Relaxed structures from a DFT study of these cases:
- the reaction La* + F* + H2O(g) → La(OH)* + HF(g) at a top La atom (originally bonded to 9 F) on LaF3(0001)
- the reaction La(OH)* + 2 F* → La vacancy + LaF2(OH)(g) at a top La atom (originally bonded to 9 F) on LaF3(0001)
- the reaction La* + 3 F* → La vacancy + LaF3(g) at a top La atom (originally bonded to 9 F) on LaF3(0001)
- the reaction La* + 3 F* + H2O(g) → La vacancy + LaF2(OH)(g) + HF(g) at a top La atom (originally bonded to 9 F) on LaF3(0001)
- the etch reaction LaF3(s) + H2O(g) → LaF2(OH)(g) + HF(g) of bulk LaF3 (P-3c1)
- a top La atom (originally bonded to 9 F) carrying 1 OH (the surface has 1 F fewer) on LaF3(0001)

They can include metastable forms and reference structures, such as a clean host or a free molecule. Learned potentials proposed many of the starting structures, and made any amorphous part.

A slab (80 F, 1 H, 27 La and 1 O atoms), relaxed in r2SCAN+rVV10 with the first 24 atoms held:
109
Lattice="12.3864 0 0 6.1932 10.727 0 0 0 30" pbc="T T F"
F 9.851 0.834 6.003
F 6.738 0.966 6.004
F 1.99 1.778 6.003
F 3.66 4.408 6.004
F 12.938 4.535 6
F 8.18 5.353 6.004
F 9.845 7.982 6
F 6.738 8.114 6.003
F 14.376 8.937 6
F 10.323 3.577 6.57
F 16.513 7.152 6.57
F 10.322 10.725 6.57
F 0 0 7.025
F 6.193 3.575 7.03
F 12.386 7.151 7.018
La 8.314 2.275 7.205
La 4.007 2.389 7.205
La 12.455 2.486 7.204
La 14.505 5.848 7.205
La 10.198 5.968 7.205
La 6.259 6.062 7.205
La 8.312 9.424 7.204
La 16.392 9.543 7.204
La 12.455 9.638 7.205
F 8.265 0 8.001
F 2.06 3.569 8.003
F 8.254 7.158 8.004
F 2.274 0.892 8.414
F 5.843 1.176 8.408
F 10.474 1.524 8.418
F 8.449 4.469 8.408
F 12.026 4.732 8.421
F 4.289 5.082 8.402
F 14.659 8.048 8.419
F 5.828 8.313 8.417
F 10.475 8.669 8.422
F 8.155 2.118 9.615
F 12.659 2.359 9.617
F 3.954 2.605 9.604
F 14.349 5.671 9.594
F 6.472 5.997 9.607
F 10.124 6.189 9.598
F 8.102 9.313 9.618
F 12.694 9.595 9.596
F 16.388 9.785 9.621
F 10.316 3.596 10.425
F 16.5 7.138 10.414
F 10.343 10.716 10.414
F 12.388 7.154 10.65
F 6.192 3.573 10.71
La 2.114 1.193 10.841
La 6.213 1.151 10.825
La 10.289 1.232 10.85
La 12.401 4.732 10.842
La 4.084 4.77 10.817
La 8.279 4.8 10.827
La 6.176 8.292 10.844
La 10.286 8.347 10.843
La 14.477 8.373 10.841
F 6.191 10.724 10.944
F 14.431 3.547 11.256
F 8.248 7.179 11.255
F 14.478 10.725 11.29
F 14.49 6.215 12.049
F 12.147 9.449 12.048
F 4.299 2.146 12.069
F 12.071 2.438 12.087
F 8.359 2.65 12.095
F 10.534 5.801 12.057
F 5.907 5.922 12.078
F 16.633 9.23 12.088
F 8.463 9.776 12.09
F 6.651 0.996 13.207
F 3.681 4.439 13.164
F 8.204 5.337 13.173
F 10.169 0.892 13.302
F 1.884 1.477 13.3
F 12.682 4.741 13.309
F 10.166 8.102 13.316
F 6.545 8.344 13.302
F 14.328 8.59 13.303
F 4.194 0.076 13.693
F 10.214 3.593 13.707
F 4.175 7.046 13.697
F 6.195 3.593 14.099
La 14.571 5.937 14.45
La 12.35 9.636 14.445
La 8.275 2.297 14.514
La 4.054 2.393 14.472
La 12.218 2.481 14.481
La 10.254 5.864 14.457
La 6.252 6.024 14.492
La 16.523 9.334 14.479
La 8.436 9.627 14.487
F 12.39 7.143 14.701
F 6.203 10.723 14.795
F 14.347 3.573 15.138
F 14.533 10.599 15.124
F 8.329 7.246 15.153
F 8.356 4.487 15.558
F 4.321 4.998 15.551
F 2.658 0.871 15.735
O 5.949 1.252 15.656
F 10.312 1.843 15.735
F 11.698 4.506 15.721
F 15.027 7.859 15.718
F 5.641 8.003 15.73
F 10.461 9.08 15.734
H 5.855 1.148 16.609

A slab (80 F, 1 H, 27 La and 1 O atoms), relaxed in r2SCAN+rVV10 with the first 24 atoms held:
109
Lattice="12.3864 0 0 6.1932 10.727 0 0 0 30" pbc="T T F"
F 9.851 0.834 6.003
F 6.738 0.966 6.004
F 1.99 1.778 6.003
F 3.66 4.408 6.004
F 12.938 4.535 6
F 8.18 5.353 6.004
F 9.845 7.982 6
F 6.738 8.114 6.003
F 14.376 8.937 6
F 10.323 3.577 6.57
F 16.513 7.152 6.57
F 10.322 10.725 6.57
F 0 0 7.025
F 6.193 3.575 7.03
F 12.386 7.151 7.018
La 8.314 2.275 7.205
La 4.007 2.389 7.205
La 12.455 2.486 7.204
La 14.505 5.848 7.205
La 10.198 5.968 7.205
La 6.259 6.062 7.205
La 8.312 9.424 7.204
La 16.392 9.543 7.204
La 12.455 9.638 7.205
F 8.266 0 8.002
F 2.059 3.569 8.004
F 8.254 7.159 8.006
F 2.275 0.893 8.415
F 5.844 1.176 8.407
F 10.474 1.526 8.417
F 8.448 4.469 8.406
F 12.026 4.733 8.422
F 4.29 5.08 8.401
F 14.66 8.049 8.42
F 5.827 8.311 8.417
F 10.474 8.67 8.423
F 8.153 2.121 9.614
F 12.656 2.356 9.619
F 3.957 2.605 9.604
F 14.351 5.67 9.594
F 6.469 5.993 9.607
F 10.123 6.188 9.597
F 8.099 9.315 9.619
F 12.694 9.597 9.595
F 16.393 9.786 9.622
F 10.317 3.599 10.424
F 16.497 7.136 10.414
F 10.345 10.715 10.413
F 12.388 7.154 10.64
F 6.192 3.572 10.713
La 2.116 1.193 10.842
La 6.213 1.152 10.824
La 10.29 1.236 10.85
La 12.403 4.734 10.842
La 4.086 4.77 10.816
La 8.278 4.799 10.824
La 6.173 8.293 10.844
La 10.286 8.345 10.843
La 14.475 8.374 10.841
F 6.191 10.725 10.956
F 14.432 3.546 11.255
F 8.247 7.179 11.251
F 14.48 10.725 11.287
F 14.481 6.214 12.05
F 12.153 9.443 12.047
F 4.295 2.144 12.069
F 12.067 2.447 12.089
F 8.364 2.645 12.092
F 10.537 5.807 12.055
F 5.908 5.927 12.077
F 16.627 9.223 12.088
F 8.471 9.776 12.09
F 6.653 0.99 13.205
F 3.679 4.442 13.161
F 8.209 5.338 13.167
F 10.179 0.889 13.302
F 1.877 1.471 13.3
F 12.671 4.745 13.315
F 10.173 8.106 13.317
F 6.543 8.352 13.301
F 14.33 8.584 13.309
F 4.199 0.079 13.694
F 10.206 3.594 13.71
F 4.176 7.04 13.701
F 6.195 3.59 14.065
La 14.572 5.937 14.449
La 12.351 9.634 14.444
La 8.268 2.295 14.512
La 4.057 2.399 14.472
La 12.211 2.48 14.481
La 10.257 5.865 14.452
La 6.26 6.017 14.492
La 16.526 9.328 14.478
La 8.438 9.633 14.485
F 12.39 7.143 14.702
F 6.203 10.724 14.802
F 14.342 3.575 15.133
F 8.334 7.25 15.146
F 14.535 10.596 15.12
F 4.329 4.978 15.546
F 8.325 4.496 15.551
F 2.665 0.877 15.733
O 5.961 1.266 15.656
F 10.301 1.848 15.735
F 11.687 4.503 15.726
F 15.032 7.855 15.721
F 5.644 7.993 15.729
F 10.463 9.088 15.734
H 5.869 1.169 16.61

A slab (80 F, 1 H, 27 La and 1 O atoms), relaxed in r2SCAN+rVV10 with the first 24 atoms held:
109
Lattice="12.3864 0 0 6.1932 10.727 0 0 0 30" pbc="T T F"
F 9.851 0.834 6.003
F 6.738 0.966 6.004
F 1.99 1.778 6.003
F 3.66 4.408 6.004
F 12.938 4.535 6
F 8.18 5.353 6.004
F 9.845 7.982 6
F 6.738 8.114 6.003
F 14.376 8.937 6
F 10.323 3.577 6.57
F 16.513 7.152 6.57
F 10.322 10.725 6.57
F 0 0 7.025
F 6.193 3.575 7.03
F 12.386 7.151 7.018
La 8.314 2.275 7.205
La 4.007 2.389 7.205
La 12.455 2.486 7.204
La 14.505 5.848 7.205
La 10.198 5.968 7.205
La 6.259 6.062 7.205
La 8.312 9.424 7.204
La 16.392 9.543 7.204
La 12.455 9.638 7.205
F 8.265 0 8.005
F 2.061 3.569 8.003
F 8.254 7.158 8.005
F 2.276 0.894 8.418
F 5.839 1.175 8.407
F 10.477 1.524 8.418
F 8.449 4.471 8.402
F 12.028 4.735 8.419
F 4.289 5.078 8.407
F 14.655 8.048 8.422
F 5.829 8.311 8.415
F 10.473 8.671 8.421
F 8.148 2.127 9.608
F 12.666 2.368 9.621
F 3.954 2.605 9.615
F 14.349 5.665 9.595
F 6.47 5.996 9.604
F 10.124 6.19 9.595
F 8.1 9.312 9.618
F 12.683 9.591 9.598
F 16.399 9.781 9.619
F 10.319 3.595 10.412
F 16.495 7.14 10.412
F 10.34 10.72 10.423
F 6.192 3.579 10.723
F 12.388 7.149 10.653
La 6.207 1.157 10.826
La 10.286 1.232 10.845
La 12.4 4.731 10.84
La 4.084 4.772 10.825
La 8.283 4.803 10.817
La 6.17 8.299 10.843
La 10.284 8.347 10.841
La 14.472 8.373 10.842
F 12.384 0.003 10.945
La 2.115 1.2 10.85
F 14.436 3.553 11.287
F 8.242 7.181 11.255
F 14.478 10.723 11.255
F 10.522 5.798 12.05
F 14.498 6.208 12.048
F 4.302 2.161 12.094
F 12.062 2.437 12.088
F 8.374 2.648 12.079
F 5.902 5.937 12.071
F 16.621 9.236 12.091
F 12.141 9.434 12.057
F 8.462 9.78 12.088
F 6.709 0.957 13.173
F 3.73 4.47 13.207
F 8.197 5.315 13.163
F 10.152 0.887 13.304
F 1.875 1.47 13.304
F 12.664 4.751 13.302
F 10.151 8.101 13.309
F 6.529 8.36 13.303
F 14.318 8.597 13.315
F 4.198 0.085 13.708
F 10.207 3.591 13.701
F 4.16 7.056 13.695
F 6.206 3.565 14.087
La 14.554 5.94 14.445
La 8.282 2.303 14.492
La 4.047 2.414 14.513
La 12.207 2.477 14.479
La 10.241 5.869 14.451
La 6.239 6.016 14.474
La 16.507 9.332 14.488
La 8.427 9.634 14.481
La 12.338 9.643 14.455
F 12.375 7.153 14.698
F 18.571 10.72 14.803
F 14.3 3.566 15.124
F 8.308 7.244 15.138
F 14.498 10.618 15.15
F 5.909 1.253 15.557
F 8.348 4.489 15.551
F 2.64 0.876 15.735
F 10.301 1.846 15.731
F 11.681 4.514 15.716
O 4.306 4.942 15.657
F 15.016 7.853 15.732
F 5.614 7.983 15.737
F 10.441 9.069 15.721
H 4.269 5.071 16.611

A slab (80 F, 1 H, 27 La and 1 O atoms), relaxed in r2SCAN+rVV10 with the first 24 atoms held:
109
Lattice="12.3864 0 0 6.1932 10.727 0 0 0 30" pbc="T T F"
F 9.851 0.834 6.003
F 6.738 0.966 6.004
F 1.99 1.778 6.003
F 3.66 4.408 6.004
F 12.938 4.535 6
F 8.18 5.353 6.004
F 9.845 7.982 6
F 6.738 8.114 6.003
F 14.376 8.937 6
F 10.323 3.577 6.57
F 16.513 7.152 6.57
F 10.322 10.725 6.57
F 0 0 7.025
F 6.193 3.575 7.03
F 12.386 7.151 7.018
La 8.314 2.275 7.205
La 4.007 2.389 7.205
La 12.455 2.486 7.204
La 14.505 5.848 7.205
La 10.198 5.968 7.205
La 6.259 6.062 7.205
La 8.312 9.424 7.204
La 16.392 9.543 7.204
La 12.455 9.638 7.205
F 8.266 0 8.002
F 14.446 3.569 8.004
F 8.254 7.158 8.005
F 2.275 0.891 8.415
F 5.843 1.176 8.409
F 10.475 1.526 8.418
F 8.449 4.468 8.408
F 12.026 4.733 8.423
F 4.29 5.081 8.402
F 14.66 8.048 8.421
F 5.827 8.312 8.417
F 10.475 8.671 8.424
F 8.156 2.117 9.614
F 12.658 2.357 9.618
F 3.952 2.604 9.604
F 14.352 5.666 9.595
F 6.471 5.999 9.607
F 10.12 6.188 9.598
F 8.101 9.313 9.62
F 12.696 9.599 9.597
F 16.39 9.786 9.621
F 10.316 3.599 10.427
F 16.498 7.137 10.415
F 10.345 10.715 10.419
F 12.388 7.154 10.63
F 6.192 3.573 10.691
La 2.114 1.191 10.842
La 6.214 1.152 10.825
La 10.29 1.235 10.848
La 12.401 4.734 10.841
La 4.083 4.77 10.815
La 8.278 4.8 10.824
La 6.173 8.292 10.844
La 10.286 8.344 10.844
La 14.476 8.374 10.841
F 6.191 10.724 10.948
F 14.431 3.546 11.256
F 8.246 7.179 11.254
F 14.479 10.726 11.288
F 14.479 6.216 12.048
F 12.152 9.441 12.05
F 4.303 2.15 12.071
F 12.071 2.442 12.087
F 8.357 2.648 12.091
F 10.534 5.81 12.055
F 5.906 5.921 12.077
F 16.627 9.227 12.088
F 8.464 9.775 12.092
F 6.66 0.987 13.209
F 3.68 4.444 13.162
F 8.203 5.339 13.171
F 10.175 0.891 13.301
F 1.88 1.474 13.3
F 12.675 4.744 13.312
F 10.164 8.105 13.321
F 6.54 8.347 13.302
F 14.33 8.589 13.31
F 4.195 0.08 13.693
F 10.213 3.59 13.702
F 4.173 7.043 13.7
F 6.201 3.592 14.083
La 14.568 5.94 14.448
La 12.349 9.639 14.447
La 8.278 2.296 14.512
La 4.055 2.399 14.474
La 12.217 2.479 14.478
La 10.253 5.861 14.455
La 6.251 6.024 14.491
La 16.523 9.333 14.479
La 8.437 9.631 14.487
F 12.387 7.144 14.699
F 6.202 10.722 14.797
F 14.343 3.576 15.134
F 8.326 7.246 15.149
F 14.535 10.6 15.126
F 4.329 4.975 15.548
F 8.362 4.488 15.554
F 2.659 0.879 15.735
O 5.947 1.254 15.658
F 10.311 1.841 15.734
F 11.693 4.502 15.723
F 15.03 7.855 15.723
F 5.637 7.998 15.732
F 10.46 9.087 15.736
H 5.84 1.148 16.61

A molecule (2 F, 1 H, 1 La and 1 O atoms), relaxed in r2SCAN+rVV10:
5
pbc="F F F"
La -0.429 -0.531 0.374
F -1.801 -1.097 -1.133
F 1.01 -2.021 0.795
O 0.39 1.42 0.112
H 0.829 2.229 -0.149
